Relaxed surfaces of InSi23 (Pm-3n)

Miller indices refer to the conventional cell with roughly a = 10.2 Å. A slab's termination, or an adsorbate's site, needn't be the most stable one. Unless it was free, the lattice is the bulk crystal's, which may come from another functional.

A (111) slab with In4Si21 beyond the crystal's formula (In7Si90), relaxed in r2SCAN:
97
Lattice="14.439 0 0 7.2195 12.5045 0 0 0 26.7274" pbc="T T F"
Si 21.492 12.463 7
In 14.488 8.299 7.517
In 2.262 0.457 7.727
Si 12.989 1.653 7.883
Si 6.502 10.447 7.949
Si 12.177 9.696 8.541
Si 14.353 5.601 8.558
Si 16.868 9.65 8.552
Si 8.928 0.891 9.029
Si 14.338 3.239 9.03
Si 3.605 4.489 8.985
Si 9.224 7.237 9.012
Si 10.166 10.841 9.042
Si 2.217 2.62 9.124
Si 18.924 10.771 9.1
Si 11.287 0.678 9.18
Si 8.26 9.4 9.151
Si 16.441 5.95 9.449
Si 11.337 7.768 9.455
Si 15.568 11.297 9.467
In 21.464 12.493 9.926
Si 13.116 6.563 10.311
Si 16.637 8.088 10.293
Si 13.601 10.375 10.284
Si 7.234 4.171 10.731
Si 8.05 1.998 10.892
Si 4.948 4.565 10.884
Si 8.709 5.964 10.898
Si 14.444 8.339 11.055
Si 2.62 1.568 11.242
Si 11.76 1.53 11.35
Si 13.568 3.066 11.323
Si 7.262 9.439 11.324
Si 10.302 11.715 11.286
Si 19.447 10.208 11.372
Si 12.706 5.124 12.113
Si 18.093 8.419 12.094
Si 12.526 11.448 12.074
Si 4.506 2.632 12.187
Si 7.262 7.277 12.237
Si 6.312 1.087 12.279
Si 9.888 2.613 12.251
Si 10.346 4.942 12.323
Si 5.024 6.492 12.289
Si 15.27 2.114 12.675
Si 8.653 10.738 12.706
Si 19.416 12.17 12.716
Si 0.008 0.005 13.347
In 7.219 4.168 13.364
Si 14.431 8.331 13.38
Si 16.681 8.671 14.012
Si 13.005 10.103 14.022
Si 13.608 6.223 14.052
Si 9.415 1.844 14.438
Si 4.093 3.394 14.404
Si 8.127 7.249 14.449
Si 7.177 1.059 14.49
Si 4.551 5.723 14.476
Si 9.933 5.705 14.541
Si 16.172 3.213 14.615
Si 18.005 12.422 14.633
Si 9.132 9.393 14.654
Si 15.31 5.271 15.404
Si 17.118 6.806 15.377
Si 11.357 9.126 15.441
Si 16.651 10.633 15.355
Si 14.396 11.402 15.403
Si 11.819 6.768 15.485
Si 21.654 12.502 15.673
Si 5.73 2.373 15.83
Si 9.491 3.772 15.844
Si 6.389 6.339 15.835
Si 7.205 4.165 15.996
Si 12.241 0.248 16.434
Si 1.323 1.773 16.417
Si 8.057 10.466 16.443
In 14.633 8.348 16.802
Si 3.101 0.569 17.273
Si 12.437 2.387 17.278
Si 6.091 9.544 17.26
Si 17.591 7.658 17.547
Si 12.222 5.716 17.603
Si 17.173 10.07 17.628
Si 13.398 11.441 17.577
Si 5.215 1.099 17.715
Si 10.834 3.847 17.742
Si 14.54 5.098 17.698
Si 5.511 7.446 17.698
Si 11.492 10 17.686
Si 14.525 2.736 18.17
Si 9.482 11.145 18.187
Si 19.229 11.19 18.176
Si 15.889 6.683 18.844
Si 15.157 10.394 18.778
In 12.177 7.88 19
In 14.39 0.037 19.211
Si 14.606 8.378 19.728

A (111) slab with In2Si15 beyond the crystal's formula (In5Si84), relaxed in r2SCAN:
89
Lattice="14.439 0 0 7.2195 12.5045 0 0 0 26.1294" pbc="T T F"
In 0 0 6.744
Si 11.798 1.178 7.911
Si 2.341 1.698 7.911
Si 7.519 9.628 7.911
Si 6.5 1.274 8.695
In 7.219 4.168 8.705
Si 10.086 4.993 8.695
Si 5.073 6.238 8.695
Si 13.247 2.739 8.905
Si 19.882 10.103 8.905
Si 10.187 12.167 8.905
Si 12.413 4.823 9.035
Si 18.494 8.339 9.035
Si 12.409 11.847 9.035
Si 4.271 1.808 9.337
Si 10.738 2.795 9.337
Si 6.65 7.902 9.337
Si 15.303 2.021 9.795
Si 8.538 10.746 9.795
Si 19.476 12.242 9.795
Si 14.439 8.336 10.37
Si 0 0 10.591
Si 13.533 6.166 10.628
Si 16.771 8.637 10.628
Si 13.013 10.206 10.628
Si 7.324 1.188 10.965
Si 4.586 5.568 10.965
Si 9.748 5.749 10.965
Si 9.598 1.942 11.243
Si 4.103 3.222 11.243
Si 7.958 7.341 11.243
Si 10.876 0.003 11.706
Si 1.784 3.084 11.706
Si 8.998 9.417 11.706
Si 17.143 6.685 11.922
Si 11.657 6.82 11.922
Si 14.517 11.504 11.922
Si 15.258 5.226 12
Si 11.336 9.182 12
Si 16.723 10.601 12
Si 5.922 2.365 12.497
Si 9.43 3.946 12.497
Si 6.306 6.193 12.497
Si 0 0 12.91
In 14.439 8.336 13.065
Si 7.219 4.168 13.219
Si 12.229 0.222 13.632
Si 1.297 1.803 13.632
Si 8.133 10.479 13.632
Si 12.155 6.072 14.129
Si 17.542 7.49 14.129
Si 13.62 11.447 14.129
Si 14.361 5.169 14.207
Si 17.221 9.853 14.207
Si 11.735 9.987 14.207
Si 5.435 1.084 14.423
Si 10.782 4.165 14.423
Si 5.441 7.255 14.423
Si 3.117 0.947 14.886
Si 12.061 2.226 14.886
Si 6.481 9.332 14.886
Si 14.334 2.98 15.164
Si 19.13 10.924 15.164
Si 9.853 11.105 15.164
Si 7.219 4.168 15.538
Si 15.865 6.467 15.501
Si 12.107 8.036 15.501
Si 15.345 10.506 15.501
Si 14.439 8.336 15.759
Si 6.356 2.147 16.334
Si 9.402 4.431 16.334
Si 5.901 5.927 16.334
Si 10.921 1.373 16.792
Si 2.949 2.36 16.792
Si 7.789 8.771 16.792
Si 16.469 4.826 17.094
Si 10.384 8.334 17.094
Si 16.465 11.849 17.094
Si 8.411 1.429 17.225
Si 4.252 4.506 17.225
Si 8.996 6.57 17.225
In 0 0 17.424
Si 15.158 2.894 17.434
Si 9.366 10.435 17.434
Si 18.792 11.68 17.434
Si 4.879 2.47 18.219
Si 9.86 2.99 18.219
Si 6.92 7.045 18.219
In 7.219 4.168 19.386

A (111) slab with In20Si3 beyond the crystal's formula (In23Si72), relaxed in r2SCAN:
95
Lattice="14.439 0 0 7.2195 12.5045 0 0 0 25.5314" pbc="T T F"
In 14.158 6.509 6.96
In 16.162 9.007 6.96
In 12.997 9.494 6.96
In 0 0 7.367
In 7.192 1.042 7.726
In 9.94 5.707 7.726
In 4.526 5.755 7.726
In 9.896 1.701 8.019
In 3.745 3.084 8.019
In 8.018 7.72 8.019
Si 15.688 2.667 8.085
Si 8.905 10.089 8.085
Si 18.724 12.253 8.085
Si 16.771 6.915 8.652
Si 12.042 7.027 8.652
Si 14.504 11.067 8.652
Si 15.46 4.936 8.771
Si 10.983 9.152 8.771
Si 16.873 10.921 8.771
Si 5.763 2.411 9.447
Si 9.47 3.785 9.447
Si 6.426 6.308 9.447
In 14.439 8.336 9.805
Si 7.219 4.168 10.059
Si 0 0 10.219
Si 12.125 0.33 10.296
Si 1.443 1.839 10.296
Si 8.09 10.336 10.296
Si 14.47 5.253 10.915
Si 12.277 6.122 10.858
Si 17.438 7.571 10.858
Si 11.753 9.851 10.915
Si 17.094 9.905 10.915
Si 13.602 11.316 10.858
Si 5.483 0.972 11.292
Si 10.855 4.263 11.292
Si 5.32 7.27 11.292
Si 3.128 0.77 11.619
Si 12.208 2.324 11.619
Si 6.322 9.411 11.619
Si 14.458 3.082 11.718
Si 9.879 10.947 11.718
Si 18.98 10.98 11.718
Si 15.838 6.574 12.322
Si 12.213 8.006 12.322
Si 15.266 10.429 12.322
Si 7.219 4.168 12.438
In 0 0 12.766
Si 14.439 8.336 13.094
Si 6.393 2.075 13.209
Si 9.445 4.499 13.209
Si 5.821 5.931 13.209
Si 2.679 1.525 13.813
Si 11.779 1.558 13.813
Si 7.201 9.422 13.813
Si 15.336 3.094 13.913
Si 9.45 10.18 13.913
Si 18.53 11.735 13.913
Si 16.339 5.235 14.24
Si 10.803 8.242 14.24
Si 16.175 11.532 14.24
Si 4.565 2.6 14.617
Si 9.905 2.653 14.617
Si 7.189 7.251 14.617
Si 8.056 1.189 14.673
Si 4.221 4.933 14.673
Si 9.381 6.383 14.673
Si 13.568 2.169 15.235
Si 20.216 10.666 15.235
Si 9.533 12.174 15.235
Si 0 0 15.312
Si 14.439 8.336 15.472
In 7.219 4.168 15.726
Si 15.233 6.196 16.085
Si 12.189 8.719 16.085
Si 15.896 10.094 16.085
Si 4.785 1.584 16.76
Si 10.675 3.352 16.76
Si 6.198 7.569 16.76
Si 7.155 1.437 16.879
Si 9.617 5.477 16.879
Si 4.887 5.59 16.879
Si 2.935 0.252 17.446
Si 12.754 2.415 17.446
Si 5.97 9.837 17.446
In 13.641 4.785 17.512
In 17.914 9.421 17.512
In 11.762 10.803 17.512
In 17.132 6.749 17.806
In 11.718 6.798 17.806
In 14.467 11.462 17.806
In 0 0 18.164
In 8.661 3.011 18.571
In 5.496 3.498 18.571
In 7.501 5.996 18.571

A (111) slab with In6Si19 beyond the crystal's formula (In9Si88), relaxed in r2SCAN:
97
Lattice="14.439 0 0 7.2195 12.5045 0 0 0 26.7274" pbc="T T F"
Si 7.137 12.234 6.358
In 14.46 8.323 7.183
In 2.072 0.352 7.687
In 13.017 1.508 7.689
Si 6.59 10.737 8.004
Si 14.376 5.563 8.481
Si 12.071 9.729 8.481
Si 16.922 9.656 8.457
Si 9.154 7.217 8.915
Si 8.776 0.887 8.97
Si 3.629 4.434 8.951
Si 14.424 3.261 9.111
Si 18.901 10.847 9.136
Si 11.095 0.653 9.217
Si 2.249 2.537 9.157
Si 8.224 9.416 9.207
Si 10.105 10.862 9.157
Si 16.451 5.907 9.4
Si 11.282 7.784 9.388
Si 15.551 11.246 9.395
Si 13.089 6.535 10.198
Si 16.64 8.087 10.19
Si 13.56 10.34 10.188
In 7.22 12.479 10.338
Si 7.221 4.175 10.738
Si 8.024 1.99 10.88
Si 4.928 4.555 10.883
Si 8.693 5.983 10.856
Si 14.432 8.31 10.931
Si 11.75 1.501 11.34
Si 2.645 1.572 11.309
Si 13.572 3.055 11.35
Si 7.258 9.439 11.38
Si 19.45 10.224 11.395
Si 10.313 11.721 11.376
Si 12.68 5.137 12.045
Si 18.076 8.403 12.029
Si 12.571 11.446 12.02
Si 9.875 2.593 12.234
Si 4.514 2.653 12.238
Si 7.264 7.262 12.244
Si 6.308 1.098 12.278
Si 10.327 4.93 12.272
Si 5.018 6.489 12.286
Si 15.265 2.114 12.739
Si 8.64 10.757 12.781
Si 19.428 12.172 12.77
Si 14.434 8.316 13.255
In 7.219 4.168 13.364
Si 14.444 0.02 13.473
Si 13.018 10.084 13.947
Si 13.613 6.222 13.989
Si 16.669 8.669 13.958
Si 9.421 1.847 14.441
Si 8.131 7.239 14.449
Si 7.175 1.074 14.483
Si 4.112 3.407 14.455
Si 4.564 5.743 14.493
Si 9.925 5.684 14.49
Si 16.198 3.2 14.683
Si 9.087 9.395 14.708
Si 18.022 12.438 14.698
Si 16.648 10.617 15.333
Si 14.4 11.402 15.347
Si 15.306 5.282 15.378
Si 11.794 6.764 15.418
Si 17.128 6.836 15.388
Si 11.345 9.12 15.351
Si 14.446 0.026 15.796
Si 9.511 3.781 15.845
Si 6.415 6.347 15.847
Si 5.746 2.354 15.871
Si 7.218 4.162 15.99
In 14.439 8.361 16.389
Si 12.238 0.249 16.537
Si 1.35 1.801 16.53
Si 8.098 10.501 16.539
Si 3.157 0.552 17.34
Si 12.427 2.429 17.327
Si 6.108 9.595 17.332
Si 17.783 7.684 17.511
Si 13.435 11.425 17.52
Si 14.454 5.075 17.616
Si 12.19 5.799 17.57
Si 11.554 9.979 17.571
Si 17.196 9.994 17.591
Si 5.285 1.119 17.813
Si 10.81 3.902 17.776
Si 5.663 7.45 17.758
Si 14.502 2.773 18.246
Si 9.588 11.112 18.246
Si 19.176 11.185 18.27
Si 15.069 10.104 18.723
In 15.861 6.829 19.039
In 12.367 7.985 19.04
In 14.418 0.013 19.545
Si 14.522 8.607 20.369

A (111) slab with In8Si17 beyond the crystal's formula (In11Si86), relaxed in r2SCAN:
97
Lattice="14.439 0 0 7.2195 12.5045 0 0 0 26.1294" pbc="T T F"
In 7.343 12.439 6.775
In 6.044 5.314 7.632
Si 6.518 2.595 7.733
In 14.652 9.245 7.7
In 9.575 4.663 7.853
Si 12.053 1.355 8.133
Si 2.468 1.306 8.193
Si 7.215 9.692 8.194
Si 15.946 5.107 8.526
Si 11.058 8.755 8.544
Si 16.272 11.422 8.592
Si 7.3 7.396 8.803
Si 8.087 1.141 8.87
Si 10.089 2.373 8.919
Si 4.445 2.459 8.865
Si 3.809 4.732 8.912
Si 15.519 2.939 9.018
Si 9.605 6.962 8.989
Si 18.486 11.895 8.984
Si 9.289 10.094 9.075
Si 13.544 2 9.851
Si 20.303 10.676 9.861
Si 9.383 12.256 9.927
In 7.244 3.976 10.147
Si 14.442 8.341 10.376
Si 15.243 6.143 10.523
Si 12.148 8.76 10.63
Si 15.922 10.194 10.607
Si 21.606 12.472 10.62
Si 4.536 5.635 10.998
Si 6.365 7.175 11.017
Si 7.233 1.107 11.111
Si 4.995 1.873 11.133
Si 10.292 3.388 11.082
Si 9.861 5.766 11.058
Si 12.558 3.116 11.678
Si 5.478 9.264 11.713
Si 3.628 0.057 11.753
Si 13.528 5.265 11.945
Si 17.093 6.743 11.875
Si 11.75 6.842 11.968
Si 17.566 9.076 11.951
Si 12.233 10.665 12.046
Si 14.469 11.442 11.992
Si 8.635 2.403 12.505
Si 4.998 3.839 12.468
Si 8.043 6.295 12.47
Si 21.64 12.484 12.959
In 14.439 8.336 13.065
Si 7.238 4.188 13.17
Si 13.023 1.765 13.624
Si 2.221 0.329 13.662
Si 6.396 10.378 13.66
Si 14.409 5.231 14.137
Si 16.645 6.008 14.083
Si 11.312 7.597 14.178
Si 17.128 9.831 14.161
Si 15.35 11.407 14.184
Si 11.785 9.929 14.255
Si 3.592 4.111 14.377
Si 8.961 7.408 14.416
Si 9.101 1.052 14.451
Si 11.366 0.78 15.048
Si 2.225 2.295 14.996
Si 14.425 3.061 15.019
Si 8.074 9.497 15.112
Si 19.017 10.907 15.072
Si 9.903 11.038 15.131
Si 7.272 4.2 15.51
Si 12.956 6.479 15.523
Si 16.73 7.913 15.5
Si 13.635 10.53 15.607
Si 14.436 8.331 15.754
In 14.415 0.192 15.983
Si 5.056 4.417 16.202
Si 8.115 2.168 16.279
Si 8.575 5.997 16.268
Si 6.139 1.229 17.112
Si 10.392 4.778 17.146
Si 5.15 6.579 17.055
Si 19.273 9.711 17.141
Si 11.569 1.795 17.211
Si 10.63 11.941 17.218
Si 2.775 1.709 17.264
Si 13.572 3.027 17.259
Si 7.139 9.276 17.326
Si 12.606 5.251 17.537
Si 17.82 7.918 17.586
Si 12.932 11.565 17.603
Si 4.752 2.862 17.937
Si 7.224 6.981 17.935
Si 9.606 2.813 17.996
In 19.303 12.01 18.276
Si 15.14 1.573 18.396
In 14.226 7.427 18.429
In 8.395 11.359 18.498
In 7.096 4.233 19.355
